Relaxed structures from a DFT study of interstitial H in amorphous In-Ga-Zn oxide (In:Ga:Zn = 2:1:1)

They can include metastable forms and reference structures, such as a clean host or a free molecule. Learned potentials proposed many of the starting structures, and made any amorphous part.

A periodic cell (Ga18HIn36O99Zn18, charge +1), relaxed in HSE06:
172
Lattice="12.9428 0 0 0 12.9428 0 0 0 12.9428" pbc="T T T"
O 4.489 3.157 0.012
O 1.814 2.679 0.137
O 8.667 11.653 0.057
O 9.205 3.985 0.158
O 6.925 8.951 0.272
O 2.397 12.521 0.435
In 12.544 9.171 0.451
O 10.013 8.658 0.633
O 9.996 0.947 0.682
In 3.548 1.347 0.709
O 12.222 2.91 0.871
In 1.423 6.299 0.894
Zn 6.988 7.149 0.867
Zn 8.501 9.895 0.883
In 4.958 4.953 1.073
O 3.665 9.465 1.277
Zn 5.606 10.014 1.307
O 11.306 11.132 1.304
O 5.882 11.901 1.351
Zn 2.682 11.146 1.74
H 10.497 10.801 1.84
In 7.213 2.28 1.886
Ga 0.882 2.879 1.893
Ga 8.887 4.676 1.882
Zn 9.069 12.492 1.949
O 10.783 5.282 2.009
O 12.46 7.73 1.97
O 0.913 10.242 2.023
O 5.47 6.831 2.083
In 10.798 2.077 2.186
O 6.696 4.252 2.208
O 8.322 6.433 2.191
In 10.318 7.346 2.236
O 0.973 4.708 2.265
O 5.176 1.573 2.411
O 2.405 2.007 2.622
O 9.167 10.602 2.601
O 3.74 4.631 2.731
Ga 12.552 11.45 2.664
O 9.043 3.059 2.772
O 2.23 7.024 2.817
O 7.672 0.519 2.932
Ga 5.886 12.787 2.908
In 4.06 8.087 3.03
O 0.307 0.097 3.1
Zn 12.108 4.66 3.33
In 0.895 8.63 3.328
O 10.445 0.397 3.442
O 5.329 9.727 3.355
O 3.125 12.148 3.351
O 12.396 2.719 3.451
Ga 2.161 5.265 3.567
Ga 2.001 0.584 3.738
In 6.473 5.839 3.685
In 4.323 3.013 3.796
O 11.834 10.445 3.976
O 10.155 7.793 4.277
In 9.662 10.083 4.515
O 2.753 9.206 4.592
O 5.714 12.342 4.637
In 8.795 0.873 4.734
O 0.051 5.706 4.654
O 5.063 7.154 4.716
In 12.102 0.958 4.79
Zn 6.2 8.794 4.824
In 4.106 10.938 4.8
O 5.483 4.424 5.037
O 2.611 4.477 5.122
O 7.915 5.583 5.227
Zn 11.713 7.231 5.214
O 0.237 8.526 5.206
O 1.291 1.365 5.318
O 7.281 2.25 5.325
O 4.064 1.846 5.436
O 7.953 9.16 5.407
Zn 5.803 1.02 5.719
Zn 8.747 7.341 5.665
O 8.687 11.902 5.692
O 10.41 1.636 5.833
Ga 12.491 10.335 5.775
Ga 7.095 3.999 5.905
O 12.6 12.204 6.049
In 4.133 5.801 6.192
Ga 2.049 8.619 6.27
O 5.406 9.929 6.279
O 10.784 9.906 6.337
O 3.062 11.912 6.329
Ga 0.629 5.643 6.424
In 2.464 2.808 6.456
O 2.153 6.752 6.495
Zn 1.371 12.749 6.624
In 7.199 10.808 6.864
O 12.064 6.644 7.046
Zn 10.159 11.548 7.054
O 0.799 9.791 7.16
O 5.904 12.856 7.423
O 0.895 4.138 7.497
O 5.335 6.953 7.514
Ga 9.988 1.662 7.604
O 3.678 4.213 7.618
O 8.796 7.596 7.617
O 6.867 4.353 7.721
O 3.201 8.982 7.75
Ga 4.03 12.702 7.657
Ga 4.998 8.78 7.764
O 2.65 1.141 7.896
Zn 12.617 8.284 7.945
O 8.187 1.781 8.058
O 10.434 0.011 8.255
O 10.446 3.28 8.26
In 7.224 6.425 8.301
O 8.739 10.722 8.299
Zn 5.21 3.654 8.644
Zn 10.622 6.417 8.743
Ga 6.821 0.852 8.83
Zn 2.264 4.806 8.838
Ga 9.19 9.006 8.801
O 6.401 9.368 8.754
Zn 8.548 3.626 8.865
O 12.923 1.637 9.016
O 10.965 8.537 9.014
In 2.069 10.261 8.989
O 3.798 11.538 8.998
In 12.231 3.681 9.17
O 8.954 5.52 9.31
O 5.442 1.892 9.404
O 0.372 11.472 9.404
Ga 1.769 1.476 9.49
O 12.235 5.698 9.592
O 0.815 8.56 9.597
In 11.871 0.012 9.751
Zn 9.073 12.138 9.812
O 1.611 3.185 10.274
O 6.655 6.784 10.253
In 12.201 9.864 10.315
O 7.329 12.79 10.262
O 2.457 5.886 10.362
O 4.702 4.244 10.505
O 8.69 8.79 10.638
O 10.65 11.21 10.597
O 7.767 3.357 10.74
O 2.288 0.385 10.816
O 10.068 0.732 10.848
In 0.555 6.837 10.814
In 6.506 9.077 10.863
In 4.102 12.078 10.943
In 4.741 6.25 11.028
O 4.541 8.252 11.143
O 11.385 3.331 11.188
O 2.527 10.662 11.196
In 8.022 5.4 11.282
In 5.843 2.528 11.412
O 11.785 8.22 11.626
O 5.658 10.847 11.643
In 2.835 4.072 11.735
O 12.662 0.314 11.822
Ga 9.956 8.056 11.791
In 9.214 2.21 11.94
Ga 1.277 12.08 11.887
In 0.081 2.324 11.954
O 4.911 0.655 12.081
O 9.731 6.28 12.064
O 12.93 10.741 12.159
In 3.096 9.029 12.286
O 0.186 5.455 12.419
In 10.716 12.274 12.436
In 6.809 12.465 12.396
O 6.349 5.72 12.59
O 1.362 8.009 12.643
In 11.179 4.824 12.713
O 7.301 1.646 12.847
O 3.315 5.768 12.92

A periodic cell (Ga18HIn36O99Zn18, charge +1), relaxed in r2SCAN:
172
Lattice="12.9428 0 0 0 12.9428 0 0 0 12.9428" pbc="T T T"
O 4.473 3.188 0.014
O 3.306 5.803 0.013
O 8.738 11.634 0.042
O 1.831 2.666 0.21
O 9.182 4.006 0.173
O 7.019 8.887 0.182
In 12.371 9.298 0.503
O 2.43 12.537 0.454
O 10.088 0.979 0.624
O 10.018 8.691 0.677
Zn 5.505 10.079 0.736
In 3.624 1.353 0.837
O 12.237 2.976 0.897
In 1.38 6.348 0.929
Zn 7.053 7.123 0.881
Zn 8.527 9.931 0.921
In 4.97 4.949 1.106
O 3.682 9.525 1.276
O 11.198 11.267 1.299
O 6.079 11.745 1.444
Zn 2.65 11.2 1.802
Ga 0.897 2.906 1.941
Ga 8.749 4.56 1.923
Zn 9.397 12.377 1.908
In 7.087 2.053 2.023
O 12.463 7.723 1.954
O 0.854 10.317 2.003
O 10.757 5.188 2.073
O 5.529 6.877 2.087
In 10.818 2.094 2.179
O 6.758 4.204 2.222
O 8.336 6.399 2.218
In 10.333 7.254 2.21
O 0.994 4.745 2.299
O 5.08 1.718 2.41
Ga 12.428 11.555 2.613
O 2.387 2.053 2.732
O 8.995 2.913 2.807
O 3.778 4.755 2.797
O 2.273 7.104 2.81
O 7.819 0.28 2.92
O 8.444 10.565 2.85
In 4.151 8.198 2.975
O 0.351 0.103 3.149
Ga 6.761 11.569 3.126
In 0.933 8.693 3.277
O 10.564 0.34 3.415
Zn 12.129 4.675 3.365
O 3.11 12.133 3.435
O 12.408 2.737 3.482
O 5.471 9.811 3.541
Ga 2.164 5.354 3.611
In 6.429 5.791 3.699
Ga 2.032 0.596 3.822
In 4.242 3.036 3.805
H 7.748 8.907 3.868
O 11.775 10.484 3.951
O 10.227 7.797 4.254
In 9.744 10.1 4.476
In 8.866 0.924 4.635
O 2.825 9.24 4.616
O 0.134 5.734 4.654
O 4.945 7.079 4.69
In 12.144 0.973 4.816
O 7.849 8.793 4.831
In 4.149 10.986 4.846
O 6.059 12.107 4.806
O 5.464 4.386 5.093
O 2.608 4.456 5.137
O 7.932 5.48 5.195
Zn 11.784 7.258 5.188
O 0.273 8.579 5.163
Zn 5.943 8.621 5.177
O 7.279 2.213 5.261
O 1.285 1.351 5.41
O 4.031 1.757 5.415
Zn 5.785 0.984 5.491
Zn 8.842 7.16 5.565
O 8.804 11.858 5.588
O 10.419 1.686 5.802
Ga 12.504 10.333 5.758
Ga 7.083 3.936 5.925
O 12.593 12.183 6.079
In 4.112 5.778 6.224
Ga 2.088 8.64 6.276
O 10.789 9.862 6.333
O 3.099 11.93 6.398
In 2.469 2.798 6.494
Ga 0.643 5.654 6.455
O 2.158 6.773 6.52
O 5.481 9.961 6.454
In 7.099 11.236 6.743
Zn 1.366 12.702 6.682
O 12.073 6.666 7.028
Zn 10.187 11.518 7.055
O 0.818 9.795 7.155
O 5.918 0.026 7.412
O 8.603 7.754 7.413
O 0.903 4.158 7.536
O 5.345 7.024 7.452
Ga 9.978 1.69 7.576
O 3.675 4.208 7.663
O 6.865 4.358 7.737
Ga 4.05 12.781 7.718
O 3.218 9.001 7.794
Zn 12.608 8.308 7.931
Ga 5.013 8.828 7.933
O 2.684 1.176 7.951
O 8.177 1.823 8.035
O 10.411 0.025 8.2
O 8.634 10.786 8.195
O 10.442 3.303 8.258
In 7.208 6.471 8.289
Zn 5.221 3.666 8.686
Ga 9.087 9.048 8.706
Zn 10.658 6.469 8.807
Ga 6.84 0.914 8.874
O 12.939 1.652 8.932
Zn 8.566 3.682 8.857
Zn 2.262 4.839 8.873
O 10.888 8.534 8.931
O 6.432 9.281 8.922
In 2.088 10.31 8.995
O 3.894 11.55 9.027
In 12.236 3.692 9.188
O 8.974 5.61 9.263
O 0.378 11.51 9.333
Ga 1.754 1.497 9.521
O 5.424 1.895 9.453
O 12.253 5.722 9.599
O 0.8 8.579 9.589
In 11.86 0.049 9.697
Zn 9.043 12.14 9.796
O 1.546 3.2 10.33
O 6.637 6.726 10.269
In 12.186 9.883 10.27
O 7.29 12.765 10.27
O 2.448 5.914 10.39
O 4.681 4.244 10.518
O 10.639 11.222 10.505
O 8.707 8.805 10.585
O 7.79 3.363 10.714
O 2.327 0.406 10.826
O 10.051 0.728 10.796
In 0.533 6.871 10.852
In 6.55 9.008 10.951
In 4.135 12.117 10.985
In 4.717 6.248 11.084
O 11.348 3.34 11.204
O 4.534 8.262 11.241
O 2.524 10.698 11.194
In 8.034 5.395 11.301
In 5.859 2.549 11.467
O 11.746 8.278 11.618
O 12.699 0.365 11.757
In 2.814 4.078 11.79
Ga 9.925 8.095 11.786
O 5.648 10.828 11.774
Ga 1.292 12.123 11.911
In 9.251 2.217 11.952
In 0.089 2.375 11.99
O 9.725 6.318 12.098
O 12.903 10.791 12.122
O 4.965 0.643 12.172
In 2.992 9.027 12.285
O 0.18 5.444 12.432
In 10.804 12.262 12.392
In 6.882 12.504 12.477
O 6.358 5.7 12.621
O 1.265 8.052 12.661
In 11.161 4.824 12.776
O 7.333 1.666 12.889

A periodic cell (Ga18HIn36O99Zn18, charge +1), relaxed in HSE06:
172
Lattice="12.9428 0 0 0 12.9428 0 0 0 12.9428" pbc="T T T"
O 3.307 5.763 0.009
O 8.727 11.649 0.058
O 1.833 2.67 0.185
O 9.216 3.985 0.177
O 7.017 8.891 0.192
O 2.446 12.535 0.444
In 12.378 9.285 0.507
O 10.084 0.988 0.635
O 9.998 8.668 0.69
Zn 5.505 10.084 0.744
In 3.632 1.353 0.818
O 12.247 2.959 0.892
In 1.4 6.326 0.909
Zn 7.046 7.12 0.886
Zn 8.53 9.939 0.931
In 4.981 4.931 1.09
O 3.68 9.52 1.276
O 11.203 11.268 1.286
O 6.091 11.747 1.45
Zn 2.64 11.198 1.801
Ga 0.901 2.909 1.923
Ga 8.763 4.567 1.911
Zn 9.396 12.395 1.918
In 7.094 2.063 2.013
O 12.452 7.748 1.967
O 0.849 10.305 2.026
O 10.768 5.202 2.063
O 5.519 6.858 2.087
In 10.815 2.111 2.176
O 6.761 4.203 2.207
O 8.345 6.391 2.208
In 10.333 7.254 2.226
O 1.008 4.743 2.294
O 5.087 1.728 2.386
Ga 12.423 11.54 2.608
O 2.387 2.044 2.698
O 8.997 2.928 2.796
O 3.792 4.725 2.778
O 2.284 7.094 2.793
O 7.817 0.309 2.936
O 8.443 10.585 2.869
In 4.158 8.19 2.972
O 0.333 0.099 3.133
Ga 6.777 11.603 3.127
In 0.949 8.669 3.27
O 10.551 0.375 3.418
Zn 12.139 4.673 3.364
O 3.091 12.129 3.438
O 12.404 2.735 3.471
O 5.452 9.795 3.547
Ga 2.195 5.344 3.585
In 6.417 5.776 3.686
Ga 2.01 0.596 3.784
In 4.257 3.022 3.789
H 7.732 8.972 3.891
O 11.739 10.523 3.961
O 10.218 7.806 4.259
In 9.74 10.11 4.489
In 8.873 0.934 4.648
O 2.83 9.23 4.62
O 0.11 5.746 4.658
O 4.947 7.068 4.678
In 12.147 0.974 4.802
O 7.844 8.83 4.845
In 4.148 10.981 4.827
O 6.049 12.103 4.799
O 5.463 4.384 5.076
O 2.61 4.477 5.128
O 0.269 8.617 5.141
O 7.914 5.491 5.176
Zn 11.792 7.279 5.188
Zn 5.933 8.618 5.18
O 7.294 2.215 5.283
O 1.299 1.373 5.374
O 4.053 1.792 5.418
Zn 5.793 0.984 5.502
Zn 8.819 7.175 5.56
O 8.786 11.868 5.6
O 10.433 1.654 5.821
Ga 12.502 10.354 5.752
Ga 7.078 3.947 5.912
O 12.636 12.197 6.049
In 4.106 5.786 6.214
Ga 2.085 8.65 6.279
O 10.793 9.885 6.333
Ga 0.642 5.665 6.448
O 3.132 11.939 6.376
In 2.48 2.814 6.475
O 2.156 6.784 6.508
O 5.489 9.96 6.463
Zn 1.406 12.73 6.632
In 7.091 11.236 6.737
O 12.082 6.683 7.029
Zn 10.151 11.513 7.076
O 0.812 9.792 7.154
O 5.919 0.018 7.424
O 5.345 7.031 7.43
O 8.578 7.753 7.423
O 0.907 4.162 7.519
Ga 9.993 1.676 7.592
O 3.678 4.218 7.647
O 6.869 4.363 7.723
Ga 4.051 12.773 7.718
O 3.21 9.012 7.804
O 2.68 1.178 7.934
Zn 12.586 8.328 7.938
Ga 5.005 8.827 7.932
O 8.196 1.81 8.054
O 10.426 0.014 8.224
O 8.607 10.774 8.202
O 10.456 3.29 8.263
In 7.194 6.466 8.284
Zn 5.221 3.675 8.68
Ga 9.061 9.038 8.724
Zn 10.66 6.468 8.818
Ga 6.847 0.911 8.879
Zn 8.573 3.678 8.855
Zn 2.262 4.821 8.875
O 10.866 8.538 8.947
O 12.935 1.648 8.977
O 6.398 9.262 8.956
In 2.067 10.3 9.006
O 3.859 11.564 9.034
In 12.238 3.687 9.191
O 8.962 5.608 9.251
O 0.362 11.483 9.364
Ga 1.763 1.489 9.514
O 5.446 1.908 9.451
O 12.261 5.712 9.595
O 0.778 8.577 9.604
In 11.869 0.036 9.72
Zn 9.056 12.146 9.811
O 1.584 3.191 10.312
O 6.617 6.702 10.253
In 12.176 9.876 10.301
O 7.304 12.777 10.279
O 2.444 5.907 10.393
O 4.683 4.247 10.517
O 10.646 11.229 10.542
O 8.689 8.79 10.603
O 7.796 3.368 10.73
O 2.316 0.386 10.814
O 10.065 0.74 10.82
In 0.536 6.861 10.847
In 6.535 9.005 10.971
In 4.125 12.104 10.989
In 4.715 6.239 11.092
O 11.392 3.345 11.203
O 2.537 10.68 11.196
In 8.021 5.402 11.275
O 4.546 8.238 11.309
In 5.864 2.541 11.457
O 11.731 8.281 11.637
O 12.699 0.348 11.776
In 2.832 4.059 11.772
Ga 9.914 8.082 11.803
O 5.646 10.834 11.776
Ga 1.294 12.109 11.912
In 9.235 2.209 11.966
In 0.093 2.353 11.989
O 9.714 6.299 12.072
O 12.936 10.761 12.138
O 4.964 0.636 12.153
In 2.987 9.023 12.295
O 0.156 5.475 12.441
In 10.79 12.278 12.409
In 6.874 12.5 12.477
O 6.362 5.699 12.614
O 1.278 8.032 12.665
In 11.161 4.821 12.762
O 7.324 1.659 12.888
O 4.484 3.176 12.938

A periodic cell (Ga18HIn36O99Zn18, charge -1), relaxed in r2SCAN:
172
Lattice="12.9428 0 0 0 12.9428 0 0 0 12.9428" pbc="T T T"
O 9.159 3.991 0.146
O 7.027 8.861 0.137
O 1.833 2.606 0.286
In 12.321 9.337 0.49
O 2.427 12.467 0.534
O 10.066 0.99 0.576
Zn 5.52 10.099 0.638
O 10.002 8.715 0.71
In 3.601 1.313 0.829
O 12.234 2.973 0.906
In 1.355 6.327 0.896
Zn 6.98 7.116 0.861
Zn 8.484 9.943 0.915
In 4.937 4.906 1.07
O 3.766 9.498 1.085
O 11.143 11.333 1.211
O 6.136 11.739 1.363
Ga 8.732 4.537 1.892
O 12.456 7.685 1.902
O 0.66 10.386 1.879
Zn 2.608 11.08 1.88
Zn 9.364 12.35 1.864
In 7.082 2.019 1.982
Ga 0.907 2.849 1.99
O 5.447 6.847 2.043
O 10.731 5.181 2.057
In 10.812 2.077 2.154
O 6.756 4.167 2.179
O 8.29 6.372 2.189
In 10.296 7.246 2.204
O 0.967 4.709 2.291
O 5.073 1.675 2.366
Ga 12.303 11.606 2.603
O 3.765 4.625 2.733
O 2.371 1.994 2.844
O 8.998 2.901 2.786
O 2.295 7.011 2.789
O 8.425 10.606 2.795
O 7.813 0.276 2.896
In 4.121 8.242 2.977
H 2.589 9.582 3.01
In 0.97 8.693 3.139
Ga 6.718 11.522 3.088
O 0.367 0.05 3.216
O 10.596 0.327 3.356
Zn 12.113 4.658 3.35
O 12.412 2.717 3.477
Ga 2.209 5.285 3.541
O 5.471 9.855 3.486
O 3.109 12.069 3.515
In 6.489 5.805 3.632
In 4.261 2.959 3.802
O 11.625 10.459 3.871
Ga 2.044 0.527 3.964
O 10.107 7.794 4.229
In 9.625 10.03 4.468
In 8.881 0.917 4.596
O 0.02 5.739 4.67
O 5.129 7.118 4.655
In 12.161 0.964 4.822
O 6.083 12.072 4.793
O 5.492 4.375 5.008
O 0.296 8.588 5.024
Zn 6.143 8.733 5.003
In 4.113 10.926 4.974
O 2.618 4.501 5.123
Zn 11.739 7.324 5.104
O 3.156 9.021 5.068
O 7.291 2.216 5.238
O 7.937 5.535 5.204
O 4.046 1.746 5.449
O 7.947 9.158 5.443
Zn 5.821 0.943 5.517
O 1.261 1.277 5.553
Zn 8.729 7.306 5.648
Ga 12.522 10.28 5.59
O 8.923 11.913 5.562
O 10.431 1.736 5.744
Ga 7.099 3.953 5.885
O 12.477 12.104 5.996
In 4.191 5.794 6.113
O 10.905 9.746 6.356
O 3.001 11.993 6.44
In 2.448 2.813 6.525
Ga 0.508 5.681 6.456
Ga 2.186 8.559 6.522
O 5.467 9.951 6.466
In 7.22 11.081 6.584
O 2.103 6.68 6.786
O 11.969 6.742 6.984
Zn 10.323 11.482 6.974
Zn 1.163 12.541 6.959
O 0.839 9.753 7.12
O 5.923 0.003 7.363
Ga 10.017 1.704 7.525
O 0.885 4.211 7.534
O 5.342 6.958 7.482
O 3.71 4.282 7.582
O 8.82 7.519 7.594
O 6.863 4.317 7.707
Ga 4.032 12.854 7.693
Zn 12.349 8.508 7.758
Ga 5.093 8.788 7.89
O 8.22 1.796 8.014
O 10.474 0.032 8.122
O 2.874 1.379 8.08
O 3.28 8.915 8.063
O 8.704 10.788 8.145
O 10.476 3.299 8.25
In 7.206 6.399 8.325
Zn 5.168 3.624 8.64
Zn 2.34 5.282 8.563
Zn 10.554 6.487 8.693
Ga 8.971 9.043 8.73
Ga 6.846 0.872 8.796
O 6.63 9.088 8.839
O 0.019 1.714 8.86
Zn 8.572 3.627 8.855
O 0.743 11.991 8.862
O 10.819 8.579 8.984
In 2.105 10.367 8.998
O 3.94 11.595 8.997
In 12.274 3.73 9.203
O 5.477 1.889 9.43
O 8.954 5.507 9.355
Ga 1.748 1.453 9.533
In 11.94 0.076 9.613
O 12.162 5.768 9.571
O 0.741 8.674 9.574
Zn 9.102 12.192 9.647
O 7.347 12.762 10.209
O 2.412 5.939 10.306
O 6.648 6.695 10.3
In 12.091 9.771 10.293
O 1.418 3.126 10.448
O 10.774 11.304 10.352
O 4.652 4.229 10.476
O 8.71 8.85 10.639
O 10.081 0.739 10.728
O 7.772 3.319 10.709
In 0.504 6.875 10.796
O 2.352 0.449 10.917
In 6.553 8.969 10.915
In 4.149 12.131 10.944
In 4.701 6.226 11.052
O 4.526 8.247 11.12
O 11.319 3.33 11.217
O 2.517 10.731 11.157
In 8.028 5.34 11.333
In 5.853 2.52 11.439
O 12.713 0.347 11.714
In 2.789 4.04 11.712
O 11.695 8.236 11.668
O 5.69 10.817 11.663
Ga 9.868 8.078 11.842
In 9.258 2.213 11.902
In 0.085 2.362 12.016
O 12.917 10.772 12.007
Ga 1.321 12.129 11.978
O 4.98 0.612 12.164
O 9.669 6.319 12.19
In 2.98 9.004 12.18
In 10.782 12.298 12.309
O 0.163 5.434 12.39
In 6.916 12.49 12.39
O 6.324 5.663 12.61
O 1.259 8.031 12.608
In 11.15 4.819 12.768
O 7.34 1.644 12.854
O 4.448 3.149 12.902
O 3.27 5.749 12.887
O 8.755 11.6 12.874

A periodic cell (Ga18HIn36O99Zn18, charge -1), relaxed in HSE06:
172
Lattice="12.9428 0 0 0 12.9428 0 0 0 12.9428" pbc="T T T"
O 9.185 3.981 0.142
O 7.021 8.865 0.145
O 1.847 2.603 0.281
In 12.333 9.341 0.498
O 2.437 12.476 0.523
O 10.063 0.998 0.585
Zn 5.517 10.109 0.64
O 9.976 8.69 0.727
In 3.609 1.317 0.803
O 12.25 2.95 0.905
In 1.366 6.31 0.884
Zn 6.979 7.115 0.866
Zn 8.484 9.951 0.923
In 4.957 4.891 1.047
O 3.756 9.517 1.084
O 11.161 11.327 1.192
O 6.147 11.743 1.365
Ga 8.744 4.542 1.875
O 12.454 7.706 1.902
O 0.664 10.371 1.905
Zn 2.602 11.088 1.875
Zn 9.359 12.365 1.874
In 7.092 2.025 1.966
Ga 0.912 2.841 1.983
O 10.743 5.194 2.039
O 5.44 6.832 2.039
In 10.812 2.087 2.151
O 6.761 4.164 2.159
O 8.296 6.364 2.185
In 10.302 7.243 2.218
O 5.081 1.678 2.333
O 0.985 4.7 2.295
Ga 12.303 11.59 2.6
O 3.801 4.582 2.711
O 2.372 1.985 2.838
O 9.003 2.914 2.768
O 2.307 6.986 2.767
O 8.421 10.632 2.802
O 7.801 0.302 2.912
In 4.125 8.236 2.965
H 2.596 9.517 3.026
In 0.977 8.661 3.141
Ga 6.718 11.543 3.091
O 0.345 0.054 3.196
O 10.576 0.354 3.356
Zn 12.122 4.651 3.351
O 12.407 2.71 3.468
Ga 2.268 5.26 3.499
O 5.446 9.854 3.486
O 3.072 12.05 3.529
In 6.479 5.791 3.616
In 4.281 2.928 3.783
Ga 2.017 0.522 3.944
O 11.584 10.49 3.875
O 10.095 7.808 4.226
In 9.609 10.037 4.471
In 8.884 0.921 4.604
O 5.122 7.105 4.635
O 12.885 5.744 4.696
In 12.16 0.963 4.811
O 6.067 12.067 4.791
O 5.494 4.372 4.988
O 0.27 8.615 5.005
Zn 6.111 8.74 5.006
In 4.101 10.923 4.974
O 2.615 4.537 5.115
Zn 11.722 7.341 5.129
O 3.165 9.024 5.103
O 7.919 5.545 5.186
O 7.307 2.218 5.255
O 7.928 9.17 5.422
Zn 5.833 0.942 5.535
O 1.266 1.294 5.53
O 4.069 1.78 5.455
Zn 8.71 7.32 5.643
Ga 12.502 10.288 5.582
O 8.897 11.921 5.571
O 10.439 1.705 5.758
Ga 7.096 3.962 5.871
O 12.512 12.108 5.963
In 4.197 5.792 6.098
O 10.891 9.767 6.35
O 3.019 12.01 6.431
In 2.455 2.825 6.507
Ga 0.493 5.685 6.452
Ga 2.194 8.564 6.549
O 5.468 9.956 6.479
In 7.214 11.07 6.578
O 2.086 6.687 6.795
Zn 1.176 12.533 6.946
O 11.966 6.755 7.008
Zn 10.284 11.479 6.988
O 0.836 9.745 7.122
O 5.92 0.007 7.375
Ga 10.03 1.693 7.538
O 0.885 4.214 7.521
O 5.344 6.969 7.456
O 3.713 4.293 7.562
O 8.779 7.54 7.593
O 6.866 4.326 7.691
Ga 4.029 12.862 7.697
Zn 12.36 8.511 7.782
Ga 5.086 8.79 7.895
O 8.236 1.785 8.03
O 10.491 0.023 8.139
O 2.869 1.391 8.071
O 3.277 8.923 8.093
O 8.68 10.781 8.155
O 10.489 3.288 8.254
In 7.196 6.397 8.315
Zn 2.337 5.306 8.538
Zn 5.167 3.638 8.634
Zn 10.567 6.487 8.704
Ga 8.959 9.039 8.745
Ga 6.851 0.873 8.799
Zn 8.58 3.627 8.849
O 0.016 1.716 8.901
O 6.598 9.09 8.871
O 0.744 11.992 8.854
O 10.808 8.586 8.995
In 2.092 10.372 9.011
O 3.918 11.614 9.003
In 12.275 3.726 9.211
O 8.948 5.512 9.332
O 5.498 1.906 9.429
Ga 1.755 1.453 9.532
In 11.953 0.068 9.628
O 12.178 5.758 9.582
O 0.718 8.681 9.589
Zn 9.114 12.199 9.66
O 7.357 12.773 10.214
O 2.411 5.936 10.298
O 6.633 6.675 10.279
In 12.074 9.76 10.322
O 10.792 11.313 10.381
O 1.438 3.112 10.465
O 4.655 4.236 10.474
O 10.092 0.746 10.748
O 7.783 3.327 10.72
O 8.698 8.835 10.653
In 0.517 6.866 10.796
O 2.348 0.43 10.903
In 6.545 8.968 10.931
In 4.148 12.121 10.945
In 4.704 6.219 11.057
O 11.351 3.329 11.223
O 4.54 8.226 11.184
O 2.534 10.718 11.155
In 8.023 5.348 11.303
In 5.866 2.513 11.427
O 12.716 0.337 11.726
In 2.81 4.026 11.698
O 11.682 8.247 11.696
O 5.693 10.824 11.662
In 9.256 2.212 11.91
Ga 9.858 8.068 11.862
In 0.098 2.349 12.017
O 0.012 10.749 12.01
Ga 1.328 12.125 11.977
O 4.983 0.607 12.145
O 9.667 6.301 12.152
In 2.979 9.006 12.189
In 10.773 12.318 12.322
O 0.144 5.459 12.402
In 6.915 12.488 12.388
O 6.334 5.668 12.599
O 1.279 8.008 12.601
O 7.339 1.639 12.847
In 11.15 4.817 12.755
O 4.467 3.141 12.877
O 3.272 5.713 12.884
O 8.752 11.615 12.887
